Relaxed surfaces of Bi2O2S (Pnnm)

Miller indices refer to the conventional cell with roughly a = 3.9 Å, b = 12.0 Å, c = 3.8 Å. A slab's termination, or an adsorbate's site, needn't be the most stable one. Unless it was free, the lattice is the bulk crystal's, which may come from another functional.

A (010) slab (8 Bi, 8 O and 4 S atoms), relaxed in r2SCAN:
20
Lattice="3.849 0 0 0 7.8409 0 0 0 26.4245" pbc="T T F"
S 1.924 1.764 7.56
Bi 0 3.248 8.774
Bi 0 7.588 9.048
O 0 1.602 10.249
O 1.924 3.558 10.245
O 0 5.664 10.151
O 1.924 7.596 10.225
Bi 1.924 5.396 11.384
Bi 1.924 1.587 11.582
S 0 0 13.212
S 0 3.92 13.212
Bi 1.924 6.254 14.842
Bi 1.924 2.445 15.04
O 1.924 0.245 16.199
O 1.924 4.283 16.179
O 0 6.239 16.175
O 0 2.177 16.273
Bi 0 0.253 17.376
Bi 0 4.593 17.651
S 1.924 6.077 18.864

A (010) slab with H added as an adsorbate (16 Bi, 1 H, 16 O and 8 S atoms), relaxed in r2SCAN with the first 22 atoms held:
41
Lattice="7.6979 0 0 0 7.8409 0 0 0 26.4245" pbc="T T F"
S 1.924 1.764 6.31
S 5.773 1.764 6.31
Bi 0 3.248 7.524
Bi 3.849 3.248 7.524
Bi 0 7.588 7.798
Bi 3.849 7.588 7.798
O 0 5.664 8.901
O 3.849 5.664 8.901
O 0 1.602 8.999
O 3.849 1.602 8.999
O 1.924 3.558 8.995
O 5.773 3.558 8.995
O 1.924 7.596 8.975
O 5.773 7.596 8.975
Bi 1.924 5.396 10.134
Bi 5.773 5.396 10.134
Bi 1.924 1.587 10.332
Bi 5.773 1.587 10.332
S 0 0 11.962
S 3.849 0 11.962
S 0 3.92 11.962
S 3.849 3.92 11.962
Bi 5.771 6.319 13.503
Bi 5.77 2.407 13.682
Bi 1.923 6.227 13.662
Bi 1.925 2.418 13.773
O 5.774 0.266 14.869
O 5.775 4.221 14.924
O 1.915 4.262 14.938
O 0.004 6.206 14.944
O 3.844 6.206 14.941
O 1.922 0.243 15.015
O 3.875 2.227 14.982
O 7.67 2.23 14.99
Bi 3.914 0.283 16.116
Bi 7.628 0.276 16.12
Bi 3.973 4.433 16.281
Bi 7.596 4.412 16.26
S 5.77 6.044 17.561
S 1.926 6.159 17.591
H 1.931 5.941 18.915

A (010) slab with H added as an adsorbate (16 Bi, 1 H, 16 O and 8 S atoms), relaxed in r2SCAN with the first 22 atoms held:
41
Lattice="7.6979 0 0 0 7.8409 0 0 0 26.4245" pbc="T T F"
S 1.924 1.764 6.31
S 5.773 1.764 6.31
Bi 0 3.248 7.524
Bi 3.849 3.248 7.524
Bi 0 7.588 7.798
Bi 3.849 7.588 7.798
O 0 5.664 8.901
O 3.849 5.664 8.901
O 0 1.602 8.999
O 3.849 1.602 8.999
O 1.924 3.558 8.995
O 5.773 3.558 8.995
O 1.924 7.596 8.975
O 5.773 7.596 8.975
Bi 1.924 5.396 10.134
Bi 5.773 5.396 10.134
Bi 1.924 1.587 10.332
Bi 5.773 1.587 10.332
S 0 0 11.962
S 3.849 0 11.962
S 0 3.92 11.962
S 3.849 3.92 11.962
Bi 2.014 2.465 13.646
Bi 1.877 6.415 13.63
Bi 5.822 6.398 13.64
Bi 5.71 2.42 13.675
O 0.008 2.248 14.84
O 1.998 0.33 14.91
O 5.692 0.326 14.912
H 0.076 1.295 14.987
O 3.853 2.325 15.039
O 1.919 4.208 14.979
O 5.794 4.191 14.985
O 3.854 6.191 14.964
O 7.695 6.212 15.114
Bi 3.842 0.271 16.091
Bi 3.856 4.387 16.169
Bi 0.009 4.337 16.289
Bi 7.689 7.552 16.929
S 1.843 6.042 17.772
S 5.855 6.029 17.777

A (010) slab (16 Bi, 16 O and 8 S atoms), relaxed in HSE06+D4 with the first 22 atoms held:
40
Lattice="7.6979 0 0 0 7.8409 0 0 0 26.4245" pbc="T T F"
S 1.924 1.764 6.31
S 5.773 1.764 6.31
Bi 0 3.248 7.524
Bi 3.849 3.248 7.524
Bi 0 7.588 7.798
Bi 3.849 7.588 7.798
O 0 5.664 8.901
O 3.849 5.664 8.901
O 0 1.602 8.999
O 3.849 1.602 8.999
O 1.924 3.558 8.995
O 5.773 3.558 8.995
O 1.924 7.596 8.975
O 5.773 7.596 8.975
Bi 1.924 5.396 10.134
Bi 5.773 5.396 10.134
Bi 1.924 1.587 10.332
Bi 5.773 1.587 10.332
S 0 0 11.962
S 3.849 0 11.962
S 0 3.92 11.962
S 3.849 3.92 11.962
Bi 1.924 6.238 13.519
Bi 5.773 6.238 13.519
Bi 1.924 2.44 13.717
Bi 5.773 2.44 13.717
O 1.924 4.262 14.838
O 5.773 4.262 14.838
O 0 6.216 14.825
O 3.849 6.216 14.825
O 1.924 0.213 14.858
O 5.773 0.213 14.858
O 0 2.145 14.929
O 3.849 2.145 14.929
Bi 0 0.233 16.005
Bi 3.849 0.233 16.005
Bi 0 4.591 16.293
Bi 3.849 4.591 16.293
S 1.924 6.055 17.482
S 5.773 6.055 17.482

A (010) slab with H added as an adsorbate (16 Bi, 1 H, 16 O and 8 S atoms), relaxed in HSE06+D4 with the first 22 atoms held:
41
Lattice="7.6979 0 0 0 7.8409 0 0 0 26.4245" pbc="T T F"
S 1.924 1.764 6.31
S 5.773 1.764 6.31
Bi 0 3.248 7.524
Bi 3.849 3.248 7.524
Bi 0 7.588 7.798
Bi 3.849 7.588 7.798
O 0 5.664 8.901
O 3.849 5.664 8.901
O 0 1.602 8.999
O 3.849 1.602 8.999
O 1.924 3.558 8.995
O 5.773 3.558 8.995
O 1.924 7.596 8.975
O 5.773 7.596 8.975
Bi 1.924 5.396 10.134
Bi 5.773 5.396 10.134
Bi 1.924 1.587 10.332
Bi 5.773 1.587 10.332
S 0 0 11.962
S 3.849 0 11.962
S 0 3.92 11.962
S 3.849 3.92 11.962
Bi 1.917 6.307 13.385
Bi 5.767 6.167 13.548
Bi 1.924 2.378 13.605
Bi 5.769 2.389 13.688
O 1.921 0.226 14.763
O 1.919 4.181 14.831
O 5.779 4.237 14.829
O 3.857 6.169 14.833
O 7.685 6.167 14.829
O 5.773 0.195 14.905
O 0.022 2.187 14.897
O 3.824 2.182 14.886
Bi 0.052 0.226 15.97
Bi 3.794 0.235 15.967
Bi 0.098 4.408 16.118
Bi 3.716 4.434 16.144
S 1.923 5.992 17.425
S 5.769 6.135 17.44
H 5.772 5.913 18.763

A (010) slab (4 Bi, 4 O and 2 S atoms), relaxed in r2SCAN with the first 4 atoms held:
10
Lattice="3.849 0 0 0 3.9204 0 0 0 24.6968" pbc="T T F"
S 1.924 1.96 11.485
Bi 0 3.485 13.212
O 0 1.659 14.458
O 1.924 3.619 14.493
Bi 1.924 2.364 7.458
O 1.924 0.391 8.434
O 0 2.294 8.512
Bi 0 0.622 10.027
Bi 1.924 1.413 15.98
S 0 3.742 17.105

A (021) slab (16 Bi, 16 O and 8 S atoms), relaxed in r2SCAN with the first 12 atoms held:
40
Lattice="3.9204 0 0 0 14.227 0 0 0 27.1563" pbc="T T F"
Bi 1.525 7.568 11.834
Bi 3.485 4.401 12.085
S 1.96 1.907 12.769
O 1.659 5.449 12.76
O 2.261 12.592 12.778
Bi 0.435 13.64 13.453
Bi 2.396 10.473 13.704
O 3.619 4.437 14.397
S 0 7.979 14.387
O 0.301 11.521 14.378
Bi 1.525 5.485 15.071
Bi 3.485 2.319 15.322
Bi 1.941 0.058 7.307
O 0.236 1.369 7.688
O 3.655 8.532 7.894
S 0.248 12.316 7.904
Bi 1.401 9.614 8.602
Bi 3.622 6.539 8.827
O 2.171 0.427 9.404
O 1.696 7.46 9.425
S 2.079 3.887 9.52
Bi 0.207 1.839 9.758
Bi 2.291 12.703 10.504
S 0.182 9.984 10.937
O 3.675 6.516 11.032
O 0.29 13.585 11.248
O 2.25 10.528 15.909
O 1.715 3.371 16.124
S 2.142 14.129 16.22
Bi 0.331 11.41 16.653
Bi 2.168 8.047 17.398
S 0.119 5.999 17.636
O 3.656 2.427 17.731
O 0.211 9.459 17.753
Bi 1.662 3.347 18.329
Bi 3.361 0.272 18.555
O 1.695 1.354 19.263
S 2.208 11.797 19.253
O 2.196 8.517 19.468
Bi 3.902 9.828 19.849

A (031) slab (16 Bi, 16 O and 8 S atoms), relaxed in r2SCAN with the first 20 atoms held:
40
Lattice="3.9204 0 0 0 16.6277 0 0 0 24.1293" pbc="T T F"
O 3.619 7.806 10
O 2.261 16.12 10
Bi 3.485 5.548 10.495
Bi 2.396 13.861 10.495
S 1.96 2.968 10.68
S 0 11.282 10.68
Bi 0.435 0.389 10.865
Bi 1.525 8.702 10.865
O 1.659 6.444 11.36
O 0.301 14.758 11.36
O 3.619 5.133 12.769
O 2.261 13.447 12.769
Bi 3.485 2.875 13.264
Bi 2.396 11.189 13.264
S 1.96 0.295 13.449
S 0 8.609 13.449
Bi 1.525 6.029 13.634
Bi 0.435 14.343 13.634
O 1.659 3.771 14.13
O 0.301 12.085 14.13
O 2.343 2.079 7.264
O 3.538 10.393 7.264
Bi 3.563 8.013 7.806
Bi 2.317 16.326 7.806
Bi 0.637 2.891 8.123
S 1.688 5.922 8.091
Bi 1.323 11.205 8.123
S 0.272 14.236 8.091
O 0.342 0.764 8.654
O 1.618 9.078 8.654
O 3.578 2.499 15.476
O 2.302 10.813 15.476
Bi 3.283 0.373 16.006
S 3.648 5.655 16.039
Bi 2.598 8.686 16.006
S 2.232 13.969 16.039
Bi 1.603 3.565 16.324
Bi 0.357 11.878 16.324
O 1.578 1.184 16.866
O 0.383 9.498 16.866

A (110) slab (12 Bi, 12 O and 6 S atoms), relaxed in r2SCAN:
30
Lattice="3.849 0 0 0 12.5904 0 0 0 26.9381" pbc="T T F"
O 1.924 9.636 7.346
Bi 0 8.479 7.901
Bi 1.924 11.405 8.698
O 0 10.281 9.076
S 1.924 7.542 9.757
S 0 0.865 10.088
O 0 4.422 10.609
O 1.924 10.862 10.855
Bi 1.924 3.359 11.166
Bi 0 9.704 11.505
Bi 0 6.25 11.802
Bi 1.924 0.132 12.11
O 1.924 5.176 12.342
O 0 11.481 12.774
S 0 2.442 13.469
S 1.924 8.737 13.469
O 0 5.993 14.164
O 1.924 12.297 14.596
Bi 1.924 4.751 14.828
Bi 0 11.223 15.136
Bi 0 7.769 15.434
Bi 1.924 1.524 15.772
O 1.924 6.611 16.083
O 0 0.461 16.329
S 0 4.018 16.85
S 1.924 9.931 17.181
O 0 7.192 17.862
Bi 1.924 6.069 18.24
Bi 0 8.995 19.037
O 1.924 7.837 19.592
